Relaxed structures from a DFT study of these cases:
- N on O's site with added F near the interface of amorphous Al2O3 on amorphous InGaZnO4
- N on O's site near the interface of amorphous Al2O3 on amorphous InGaZnO4

They can include metastable forms and reference structures, such as a clean host or a free molecule. Learned potentials proposed many of the starting structures, and made any amorphous part.

A periodic cell (Al52FGa20In20NO157Zn20, charge +1, net moment 1 μB), relaxed in HSE06:
271
Lattice="11 0 0 0 11 0 0 0 25.6374" pbc="T T T"
O 7.581 9.495 0.208
O 0.268 9.945 0.242
Ga 8.293 3.755 0.282
In 2.581 3.977 0.459
O 5.683 7.23 0.624
Zn 6.962 0.279 0.664
Zn 3.554 0.591 0.663
Ga 5.684 5.331 0.977
O 8.98 5.354 0.982
In 3.538 7.523 1.045
In 9.406 9.103 1.045
In 10.95 6.163 1.124
O 1.373 7.741 1.122
O 5.894 3.277 1.151
O 3.845 5.396 1.287
O 3.097 2.275 1.612
O 9.069 2.714 1.623
Zn 10.988 2.931 1.632
O 3.318 9.875 1.568
O 0.394 0.999 1.734
Zn 1.449 9.665 1.857
O 0.889 4.538 2.203
O 5.893 0.421 2.311
O 8.788 10.628 2.435
O 9.668 7.551 2.511
Ga 5.831 2.213 2.585
O 6.362 5.59 2.77
Zn 8.449 5.812 2.813
O 4.134 7.715 3.026
Ga 10.357 0.309 3.067
Ga 2.867 2.092 3.404
Zn 8.899 2.879 3.535
O 0.376 9.746 3.526
In 4.168 9.896 3.478
Zn 4.863 4.727 3.805
O 7.143 2.214 3.924
O 4.609 2.741 3.902
O 1.06 6.737 3.871
Ga 1.292 4.876 4.012
In 5.991 7.383 3.984
Ga 10.73 7.996 3.986
O 2.881 0.425 4.076
O 6.02 9.39 4.119
In 7.313 10.952 4.066
O 9.283 4.633 4.159
O 1.592 2.99 4.313
Zn 2.897 7.16 4.42
O 10.081 1.44 4.499
O 3.153 5.155 4.61
O 7.757 6.958 4.943
O 2.877 8.994 5.133
Zn 1.592 10.4 5.079
O 8.638 10.015 5.404
Ga 5.907 2.5 5.495
O 6.061 4.479 5.465
Zn 0.255 2.75 5.727
O 4.76 7.213 5.734
O 6.304 0.72 5.832
In 8.11 5.059 5.776
O 10.446 7.98 5.783
O 0.794 4.759 5.946
In 9.734 0.367 6.431
In 2.774 4.025 6.433
In 8.494 8.191 6.501
F 7.714 3.053 6.589
Zn 5.15 5.713 6.734
Zn 0.133 6.394 6.662
O 0.647 10.572 6.727
O 4.471 2.616 6.781
In 3.707 8.465 6.961
O 10.056 2.294 7.215
O 1.758 2.363 7.213
O 9.199 6.023 7.303
O 1.68 7.58 7.533
Zn 3.257 1.177 7.564
O 4.147 10.427 7.566
O 6.952 8.751 7.749
In 6.325 10.791 7.678
O 3.901 4.896 7.929
Ga 0.741 9.176 7.894
O 8.426 0.23 8.119
O 6.43 5.985 8.213
Ga 5.17 3.461 8.385
In 8.28 2.322 8.545
N 6.725 4.741 8.643
O 10.062 8.899 8.643
O 6.245 1.871 8.658
In 0.394 2.697 8.831
O 4.246 8.14 9.045
Zn 8.693 5.296 9.064
O 1.925 9.48 9.362
Zn 2.168 7.361 9.474
In 6.313 7.848 9.522
Ga 3.903 10.035 9.506
O 3.328 0.941 9.573
O 9.527 3.611 9.613
O 10.984 0.868 9.715
O 5.771 10.243 9.875
O 1.766 3.64 10.014
In 9.328 10.727 9.961
Ga 9.975 7.76 10.124
O 4.625 3.369 10.171
O 0.363 6.618 10.242
O 8.281 6.956 10.158
Zn 1.593 0.098 10.369
Zn 6.14 1.169 10.498
O 8.135 1.342 10.633
Ga 3.053 2.496 10.828
Ga 4.306 4.996 10.928
O 3.018 6.38 10.902
O 5.613 6.272 11.155
O 9.777 9.214 11.302
In 1.238 5.107 11.508
O 3.416 9.421 11.718
O 2.115 1.262 11.802
In 9.168 2.754 11.766
Zn 7.612 6.266 11.932
Ga 4.239 7.597 11.887
O 5.266 1.214 12.216
O 3.24 4.062 12.198
O 5.872 8.509 12.193
O 10.851 3.752 12.282
O 8.05 4.478 12.355
Zn 5.146 10.321 12.405
O 10.124 1.1 12.885
Ga 9.826 8.836 13.104
Ga 0.938 1.234 13.15
O 8.308 7.685 13.235
O 0.615 8.225 13.321
Ga 2.356 9.142 13.315
O 3.362 7.442 13.479
O 0.969 5.49 13.632
Ga 5.974 2 13.683
O 7.81 2.21 13.828
O 5.812 3.818 13.914
Ga 6.732 8.452 13.857
Al 7.726 4.071 14.041
Zn 3.91 4.257 13.957
O 1.515 10.698 13.977
Al 0.079 4.022 14.053
O 6.377 10.239 14.142
O 1.107 2.607 14.304
Al 0.763 6.939 14.535
O 9.515 9.868 14.571
In 9.281 0.99 14.819
O 9.46 3.973 14.829
O 7.42 5.57 15.023
O 3.188 9.271 15.1
Al 3.688 7.543 15.32
O 5.771 7.619 15.288
O 5.351 1.465 15.396
O 4.115 5.725 15.364
O 10.257 7.177 15.428
O 3.15 3.465 15.731
O 1.998 6.841 15.742
Al 1.995 10.42 15.715
Al 6.222 10.949 15.735
Al 5.817 5.741 15.857
Al 8.714 6.43 15.93
Al 9.899 8.896 16
Al 1.367 2.532 16.081
O 0.709 4.293 16.111
Al 2.418 5.118 16.129
O 7.867 0.316 16.275
O 2.25 1.034 16.301
O 10.526 1.924 16.365
Al 4.639 2.762 16.443
O 8.27 8.161 16.357
O 0.485 9.632 16.395
Al 9.806 3.602 16.655
O 5.762 4.115 16.753
O 5.58 9.745 16.827
Al 6.587 8.211 16.962
O 8.085 2.848 17.227
O 8.944 5.18 17.177
O 3.964 7.676 17.298
O 6.633 6.379 17.409
Al 7.294 4.381 17.613
O 2.737 10.174 17.657
Al 7.923 1.202 17.805
Al 4.208 9.318 17.841
O 4.28 1.967 17.941
O 2.538 5.235 17.877
O 1.542 2.61 18.043
Al 0.983 9.589 18.117
Al 2.628 1.068 18.151
Al 2.758 6.903 18.363
O 10.325 3.53 18.486
O 6.492 0.578 18.638
Al 1.155 4.335 18.647
O 1.393 7.959 18.593
O 10.22 9.113 18.62
Al 10.91 1.829 18.703
O 6.801 8.515 18.724
O 0.899 0.241 18.824
O 9.358 0.853 18.761
O 0.121 5.768 18.889
Al 9.468 5.066 19.233
Al 7.23 6.797 19.168
O 7.493 4.749 19.333
Al 10.704 7.454 19.31
O 8.961 6.841 19.368
Al 5.117 1.524 19.48
O 4.57 9.357 19.617
Al 9.492 10.335 19.669
Al 6.394 9.984 19.793
O 3.347 0.883 19.878
O 3.491 6.757 19.961
O 1.892 4.275 20.344
O 5.989 2.819 20.447
O 5.971 6.403 20.356
O 0.483 1.95 20.456
O 8 10.231 20.509
Al 0.996 0.225 20.729
Al 4.871 7.781 20.748
Al 6.165 4.636 20.783
O 2.064 9.774 20.835
O 5.575 0.366 20.872
O 9.804 4.709 20.953
O 0.12 7.487 21.028
Al 3.764 10.464 20.953
Al 2.97 5.499 21.069
O 10.454 10.424 21.091
O 6.227 8.807 21.437
Al 1.327 3.036 21.487
O 4.394 4.59 21.633
Al 6.609 1.677 21.806
Al 0.082 5.797 21.834
Al 1.67 8.2 21.78
O 3.634 8.31 21.993
Al 7.604 9.651 22.131
O 8.269 2.364 22.226
O 1.856 6.318 22.161
O 7.2 4.88 22.283
Al 8.875 4.218 22.385
O 1.018 0.501 22.529
O 2.713 2.48 22.495
O 0.486 4.022 22.646
O 3.874 10.963 22.751
Al 4.165 3.386 22.907
Al 10.619 10.277 22.874
O 7.001 0.134 22.998
O 9.072 9.106 22.975
O 5.62 2.407 23.114
O 9.794 5.961 23.09
Al 2.481 0.883 23.306
O 0.777 8.898 23.273
O 5.037 6.497 23.566
Al 4.149 7.961 23.625
Al 6.584 5.802 23.672
Al 9.285 7.491 23.749
Al 5.359 10.877 23.727
Al 8.713 1.747 23.842
O 10.006 0.561 24.169
O 9.325 3.558 24.17
O 7.581 7.203 24.166
O 5.366 9.17 24.229
Al 0.1 3.959 24.326
O 4.081 3.51 24.668
O 2.824 8.074 24.753
O 2.142 0.579 24.961
Al 5.727 2.668 25.004
O 6.689 4.642 25.047
Al 1.038 8.44 25.012
O 5.206 0.85 25.213
O 7.521 1.994 25.155
O 1.012 5.159 25.211
O 10.27 7.701 25.212
Al 6.556 8.256 25.174
O 0.569 2.606 25.345
Al 0.44 0.776 25.503

A periodic cell (Al52FGa20In20NO157Zn20, charge +1, net moment 1 μB), relaxed in HSE06:
271
Lattice="11 0 0 0 11 0 0 0 25.6374" pbc="T T T"
O 7.589 9.497 0.213
O 0.275 9.947 0.249
Ga 8.301 3.753 0.284
In 2.594 3.979 0.463
Zn 6.939 0.273 0.644
O 5.687 7.23 0.622
Zn 3.563 0.581 0.664
Ga 5.696 5.336 0.989
O 8.992 5.356 0.977
O 5.901 3.28 1.146
In 10.958 6.164 1.114
In 3.553 7.529 1.065
O 1.38 7.742 1.131
In 9.414 9.104 1.055
O 3.855 5.4 1.292
O 3.107 2.267 1.608
O 9.084 2.724 1.631
Zn 0.001 2.937 1.636
O 3.34 9.855 1.569
O 0.405 1.004 1.735
Zn 1.468 9.672 1.856
O 0.907 4.549 2.195
O 5.87 0.404 2.291
O 9.672 7.548 2.52
O 8.817 10.609 2.471
Ga 5.826 2.198 2.566
O 6.388 5.599 2.783
Zn 8.463 5.79 2.81
Ga 10.383 0.32 3.079
O 4.165 7.702 3.058
Ga 2.88 2.083 3.403
Zn 8.9 2.881 3.549
O 0.404 9.753 3.525
In 4.215 9.897 3.475
Zn 4.897 4.73 3.835
O 7.149 2.183 3.884
O 4.617 2.75 3.883
O 1.068 6.742 3.89
Ga 1.329 4.876 4
Ga 10.743 8.008 3.977
O 2.9 0.408 4.063
In 6.014 7.357 4.056
O 6.071 9.36 4.078
In 7.333 10.945 4.062
O 9.279 4.637 4.178
O 1.597 2.989 4.292
Zn 2.906 7.168 4.428
O 10.096 1.449 4.508
O 3.179 5.175 4.609
O 7.769 6.967 5.054
Zn 1.62 10.376 5.08
O 2.931 8.984 5.163
Ga 5.914 2.491 5.464
O 6.079 4.465 5.478
O 8.587 10.069 5.52
O 6.188 0.677 5.744
Zn 0.289 2.782 5.739
In 8.141 5.051 5.828
O 4.841 7.17 5.847
O 10.498 8.069 5.779
O 0.85 4.783 5.933
F 7.737 2.9 6.42
In 2.818 4.077 6.448
In 9.746 0.444 6.46
Zn 0.219 6.45 6.597
In 8.552 8.218 6.574
O 4.417 2.587 6.723
O 0.674 10.626 6.728
Zn 5.329 5.709 6.88
In 3.74 8.437 7.001
O 1.766 2.415 7.228
O 10.048 2.386 7.22
O 9.353 6.077 7.265
Zn 3.207 1.14 7.535
O 1.696 7.602 7.537
O 4.161 10.409 7.598
In 6.347 10.786 7.594
O 6.972 8.747 7.856
Ga 0.733 9.198 7.861
O 3.98 4.894 7.973
O 8.414 0.327 8.124
O 6.919 5.456 8.108
Ga 5.066 3.296 8.372
In 8.182 2.455 8.546
N 6.768 4.202 8.539
O 6.124 1.682 8.622
O 10.043 8.941 8.609
In 0.373 2.763 8.827
Zn 8.939 5.452 9.043
O 4.246 8.147 9.094
O 1.883 9.483 9.369
Zn 2.12 7.398 9.492
Ga 3.875 10.047 9.525
O 3.279 0.93 9.562
O 9.554 3.718 9.622
O 10.962 0.936 9.719
In 6.306 8.07 9.734
O 1.765 3.667 10.023
O 5.725 10.207 10.041
In 9.293 10.828 9.957
Ga 9.958 7.854 10.128
O 4.599 3.306 10.178
O 0.293 6.642 10.236
O 8.262 7.02 10.153
Zn 1.549 0.118 10.347
Zn 6.099 1.2 10.501
O 8.093 1.445 10.61
Ga 4.266 4.982 10.841
Ga 3.016 2.494 10.854
O 2.97 6.373 10.883
O 5.579 6.249 11.086
O 9.752 9.3 11.294
In 1.216 5.126 11.512
O 3.408 9.396 11.721
O 2.092 1.246 11.805
In 9.166 2.806 11.751
Zn 7.601 6.265 11.903
Ga 4.202 7.561 11.874
O 5.243 1.215 12.224
O 3.235 4.077 12.181
O 5.88 8.443 12.159
O 10.85 3.767 12.297
Zn 5.164 10.301 12.335
O 8.037 4.499 12.363
O 10.1 1.114 12.868
Ga 9.821 8.864 13.093
Ga 0.913 1.229 13.151
O 8.312 7.701 13.206
O 0.603 8.23 13.303
Ga 2.352 9.149 13.312
O 3.352 7.431 13.477
O 0.967 5.5 13.635
Ga 5.957 2.012 13.677
O 7.793 2.221 13.827
Ga 6.731 8.435 13.847
O 5.803 3.829 13.925
Zn 3.905 4.279 13.936
Al 7.716 4.077 14.045
O 1.495 10.695 13.977
Al 0.081 4.031 14.072
O 6.36 10.217 14.11
O 1.098 2.602 14.3
Al 0.755 6.952 14.53
O 9.511 9.882 14.568
In 9.266 1.007 14.809
O 9.451 3.971 14.83
O 7.418 5.58 15.02
O 3.178 9.27 15.091
Al 3.68 7.543 15.319
O 5.766 7.617 15.278
O 5.34 1.459 15.385
O 4.109 5.727 15.365
O 10.249 7.184 15.424
O 3.144 3.467 15.722
O 1.989 6.846 15.739
Al 1.987 10.421 15.712
Al 6.21 10.94 15.705
Al 5.812 5.739 15.853
Al 8.711 6.433 15.934
Al 9.892 8.903 15.994
Al 1.365 2.532 16.075
O 0.702 4.295 16.091
Al 2.412 5.12 16.122
O 7.85 0.317 16.257
O 2.247 1.034 16.297
O 8.263 8.167 16.35
O 10.52 1.925 16.361
Al 4.633 2.762 16.433
O 0.479 9.632 16.394
Al 9.796 3.599 16.655
O 5.758 4.115 16.75
O 5.573 9.744 16.813
Al 6.58 8.212 16.956
O 8.079 2.846 17.225
O 8.938 5.179 17.176
O 3.961 7.679 17.294
O 6.628 6.382 17.405
Al 7.288 4.378 17.613
O 2.734 10.174 17.651
Al 7.914 1.194 17.793
Al 4.206 9.32 17.838
O 4.278 1.969 17.934
O 2.529 5.237 17.871
O 1.537 2.613 18.035
Al 2.627 1.07 18.146
Al 0.98 9.588 18.116
Al 2.756 6.904 18.36
O 10.321 3.531 18.483
O 6.488 0.574 18.635
O 1.391 7.96 18.591
O 10.219 9.113 18.622
O 9.353 0.85 18.75
Al 10.905 1.829 18.697
Al 1.153 4.335 18.65
O 6.796 8.518 18.718
O 0.897 0.242 18.82
O 0.118 5.768 18.889
Al 9.464 5.067 19.233
Al 7.227 6.8 19.164
O 7.491 4.752 19.331
Al 10.703 7.455 19.311
O 8.958 6.843 19.364
Al 5.116 1.527 19.475
O 4.567 9.359 19.615
Al 9.491 10.338 19.668
Al 6.392 9.986 19.792
O 3.345 0.886 19.872
O 3.49 6.758 19.957
O 1.893 4.274 20.342
O 0.482 1.952 20.45
O 5.991 2.821 20.442
O 5.97 6.406 20.355
O 7.999 10.231 20.506
Al 0.996 0.227 20.726
Al 6.165 4.639 20.783
Al 4.869 7.782 20.75
O 2.065 9.775 20.834
O 5.572 0.369 20.869
Al 3.763 10.469 20.948
O 9.803 4.713 20.952
O 0.119 7.49 21.029
Al 2.97 5.5 21.067
O 10.453 10.428 21.09
O 6.225 8.81 21.434
Al 1.327 3.034 21.486
O 4.394 4.591 21.628
Al 6.611 1.68 21.803
Al 0.081 5.799 21.834
Al 1.671 8.201 21.781
O 3.632 8.306 21.996
Al 7.606 9.65 22.129
O 8.273 2.365 22.226
O 1.855 6.317 22.159
O 7.202 4.882 22.283
Al 8.877 4.218 22.386
O 1.02 0.506 22.525
O 2.715 2.481 22.494
O 0.485 4.021 22.643
O 3.873 10.963 22.746
Al 4.166 3.389 22.904
Al 10.621 10.279 22.874
O 7.001 0.134 22.993
O 9.074 9.107 22.974
O 5.625 2.414 23.109
O 9.797 5.963 23.092
Al 2.483 0.883 23.306
O 0.782 8.902 23.276
O 5.043 6.497 23.559
Al 4.152 7.958 23.63
Al 6.59 5.804 23.674
Al 5.359 10.875 23.718
Al 8.719 1.748 23.842
Al 9.29 7.494 23.751
O 10.011 0.561 24.17
O 9.331 3.557 24.17
O 7.586 7.207 24.168
O 5.372 9.171 24.23
Al 0.108 3.956 24.325
O 4.086 3.515 24.665
O 2.831 8.072 24.762
O 2.148 0.573 24.961
Al 5.733 2.677 24.999
O 6.698 4.645 25.049
Al 1.048 8.443 25.016
O 5.207 0.853 25.201
O 7.526 1.993 25.155
O 1.022 5.156 25.206
O 10.277 7.705 25.214
Al 6.562 8.259 25.177
O 0.575 2.604 25.345
Al 0.447 0.776 25.506

A periodic cell (Al52FGa20In20NO157Zn20), relaxed in HSE06:
271
Lattice="11 0 0 0 11 0 0 0 25.6374" pbc="T T T"
O 7.562 9.514 0.214
O 0.27 9.957 0.216
Ga 8.295 3.76 0.277
In 2.562 3.996 0.45
O 5.686 7.239 0.615
Zn 6.944 0.299 0.688
Zn 3.541 0.635 0.664
Ga 5.672 5.338 0.983
O 8.961 5.367 0.973
In 3.544 7.541 1.029
In 9.403 9.137 1.017
In 10.938 6.183 1.103
O 1.38 7.761 1.107
O 5.868 3.286 1.158
O 3.829 5.423 1.252
O 3.108 2.306 1.636
O 9.08 2.719 1.612
Zn 10.998 2.944 1.637
O 3.318 9.904 1.552
O 0.386 1.004 1.715
Zn 1.447 9.687 1.837
O 0.89 4.572 2.159
O 5.87 0.452 2.35
O 8.772 10.643 2.435
O 9.674 7.582 2.462
Ga 5.794 2.256 2.616
O 6.343 5.606 2.765
Zn 8.434 5.854 2.802
O 4.165 7.746 3.01
Ga 10.353 0.32 3.056
Ga 2.846 2.126 3.429
In 4.189 9.951 3.439
Zn 8.913 2.886 3.524
O 0.389 9.767 3.515
O 1.045 6.759 3.813
O 7.138 2.273 3.921
Zn 4.865 4.792 3.871
Ga 10.719 8.017 3.942
O 4.586 2.781 3.958
Ga 1.248 4.896 3.99
In 6.008 7.427 3.985
In 7.302 0.018 4.091
O 2.88 0.451 4.091
O 9.317 4.647 4.116
O 1.481 3.005 4.211
O 5.993 9.449 4.222
Zn 2.877 7.166 4.354
O 10.061 1.428 4.494
O 3.114 5.188 4.588
O 7.84 7.001 4.802
O 2.937 8.98 5.071
Zn 1.622 10.374 5.098
O 6.098 4.541 5.449
O 8.593 10.057 5.428
Ga 5.91 2.618 5.525
Zn 0.306 2.773 5.729
In 8.144 5.11 5.717
O 10.444 8.03 5.73
O 4.94 7.143 5.791
O 6.329 0.855 5.866
O 0.757 4.825 5.924
In 9.817 0.327 6.424
In 2.769 4.262 6.524
In 8.496 8.198 6.453
F 7.718 3.233 6.744
Zn 0.152 6.49 6.66
In 3.888 8.545 6.835
O 0.705 10.539 6.755
O 4.531 2.887 6.915
Zn 5.416 5.787 7.006
O 10.108 2.274 7.187
O 1.807 2.507 7.175
O 9.141 6.139 7.253
O 4.193 10.563 7.449
O 1.724 7.625 7.48
Zn 3.316 1.353 7.581
In 6.393 10.812 7.644
O 6.962 8.73 7.732
O 3.664 5.425 7.898
Ga 0.874 9.186 8.018
O 8.499 0.183 8.11
In 8.387 2.26 8.548
Ga 5.407 3.466 8.487
N 6.461 5.109 8.559
O 6.35 1.865 8.685
O 10.173 8.912 8.728
In 0.391 2.835 8.814
O 4.305 8.257 8.895
Zn 8.452 5.379 8.964
Zn 2.753 6.825 8.973
Ga 3.889 10.135 9.345
O 2.024 9.701 9.368
O 9.448 3.726 9.526
O 3.405 1.064 9.553
O 5.878 5.897 9.663
In 6.351 8.096 9.651
O 10.98 1.022 9.753
O 5.772 10.295 9.786
O 1.825 3.722 9.929
In 9.455 10.69 9.957
O 4.698 3.421 10.17
O 0.351 6.511 10.239
O 8.261 7.005 10.193
Ga 10.027 7.696 10.174
Zn 1.639 0.277 10.354
Zn 6.213 1.14 10.527
O 8.206 1.286 10.622
Ga 3.094 2.63 10.844
O 3.211 6.461 10.805
Ga 4.551 5.105 10.888
O 9.812 9.19 11.332
In 1.328 5.165 11.482
In 9.205 2.727 11.73
O 2.186 1.357 11.825
O 5.882 8.48 11.938
O 3.4 9.42 11.897
Zn 7.51 6.186 11.957
Ga 4.183 7.574 12.018
O 3.232 4.149 12.124
O 5.318 1.222 12.214
O 10.934 3.692 12.155
O 5.418 5.986 12.289
O 8.106 4.422 12.37
Zn 5.03 10.343 12.447
O 10.18 1.128 12.905
Ga 9.8 8.808 13.123
Ga 0.999 1.285 13.174
O 8.276 7.664 13.213
O 0.58 8.214 13.398
Ga 2.285 9.138 13.382
Zn 4.286 4.78 13.612
O 0.888 5.477 13.63
O 3.235 7.389 13.557
Ga 5.983 1.995 13.708
Ga 6.673 8.377 13.746
O 7.834 2.161 13.844
Al 0.039 3.98 13.896
O 5.891 3.781 14.035
O 1.501 10.731 14.015
Al 7.771 4.029 14.064
O 6.274 10.148 14.076
O 1.083 2.656 14.357
Al 0.755 6.898 14.582
O 9.499 9.853 14.581
In 9.322 0.981 14.833
O 9.516 3.939 14.823
O 7.463 5.541 15.043
O 3.146 9.246 15.15
O 5.771 7.594 15.243
O 5.331 1.413 15.384
O 4.142 5.699 15.378
Al 3.657 7.518 15.366
O 10.251 7.154 15.477
Al 1.971 10.417 15.746
Al 6.202 10.896 15.678
O 1.993 6.767 15.788
O 3.106 3.417 15.853
Al 5.849 5.697 15.864
Al 8.708 6.417 15.984
Al 9.89 8.882 16.009
Al 1.411 2.543 16.128
O 7.841 0.264 16.239
Al 2.482 5.058 16.163
O 2.243 1.012 16.334
O 10.542 1.889 16.39
Al 4.621 2.738 16.43
O 0.725 4.272 16.397
O 8.271 8.154 16.382
O 0.469 9.62 16.419
Al 9.861 3.58 16.669
O 5.763 4.085 16.785
O 5.569 9.722 16.806
Al 6.579 8.2 16.942
O 8.091 2.788 17.203
O 8.935 5.13 17.195
O 3.969 7.668 17.305
O 6.635 6.381 17.393
Al 7.305 4.298 17.62
O 2.729 10.153 17.693
Al 7.917 1.143 17.776
Al 4.209 9.311 17.844
O 4.299 1.914 17.94
O 2.608 5.225 17.919
O 1.54 2.549 18.117
Al 0.976 9.565 18.14
Al 2.634 1.047 18.175
Al 2.764 6.893 18.37
O 10.289 3.484 18.524
Al 1.132 4.328 18.519
O 6.499 0.537 18.648
O 1.39 7.935 18.604
O 10.212 9.079 18.634
Al 10.902 1.8 18.726
O 6.79 8.501 18.717
O 9.347 0.809 18.75
O 0.877 0.202 18.862
O 0.1 5.749 18.858
Al 7.219 6.778 19.147
Al 9.463 5.033 19.229
O 7.475 4.715 19.33
Al 10.692 7.421 19.302
O 8.945 6.811 19.364
Al 5.119 1.491 19.481
O 4.576 9.345 19.622
Al 9.492 10.308 19.675
Al 6.399 9.967 19.791
O 3.353 0.855 19.9
O 3.49 6.77 19.976
O 1.85 4.286 20.314
O 5.967 6.388 20.346
O 5.978 2.799 20.449
O 0.45 1.914 20.494
O 8.001 10.204 20.517
Al 0.98 0.2 20.748
Al 4.876 7.769 20.749
Al 6.155 4.621 20.769
O 2.05 9.751 20.841
O 5.585 0.345 20.887
O 9.788 4.702 20.957
Al 2.951 5.48 21.038
O 0.108 7.459 21.022
Al 3.756 10.427 20.969
O 10.439 10.398 21.109
O 6.231 8.784 21.45
Al 1.313 3.046 21.451
O 4.379 4.577 21.619
Al 6.599 1.668 21.803
Al 0.083 5.775 21.824
Al 1.659 8.178 21.769
O 3.643 8.338 21.986
Al 7.598 9.644 22.138
O 8.254 2.362 22.227
O 1.863 6.312 22.154
O 7.184 4.872 22.282
Al 8.858 4.208 22.38
O 2.694 2.473 22.474
O 1.013 0.456 22.554
O 0.488 4.02 22.636
O 3.871 10.966 22.764
Al 4.147 3.373 22.893
Al 10.609 10.258 22.885
O 7.01 0.136 23.013
O 9.06 9.1 22.994
O 5.604 2.392 23.116
O 9.799 5.948 23.096
Al 2.474 0.886 23.301
O 0.76 8.866 23.266
O 5.034 6.509 23.554
Al 4.155 7.979 23.613
Al 6.574 5.801 23.668
Al 9.287 7.479 23.745
Al 5.36 10.894 23.734
Al 8.69 1.738 23.841
O 9.991 0.565 24.175
O 9.314 3.555 24.164
O 7.582 7.196 24.169
O 5.372 9.182 24.226
Al 0.089 3.976 24.311
O 4.06 3.505 24.658
O 2.832 8.096 24.741
O 2.141 0.611 24.963
Al 5.715 2.684 25.007
O 6.668 4.636 25.043
Al 1.041 8.44 25.001
O 5.206 0.857 25.23
O 7.509 2.004 25.163
O 1 5.183 25.185
O 10.265 7.709 25.209
Al 6.559 8.262 25.166
O 0.567 2.628 25.339
Al 0.432 0.795 25.487
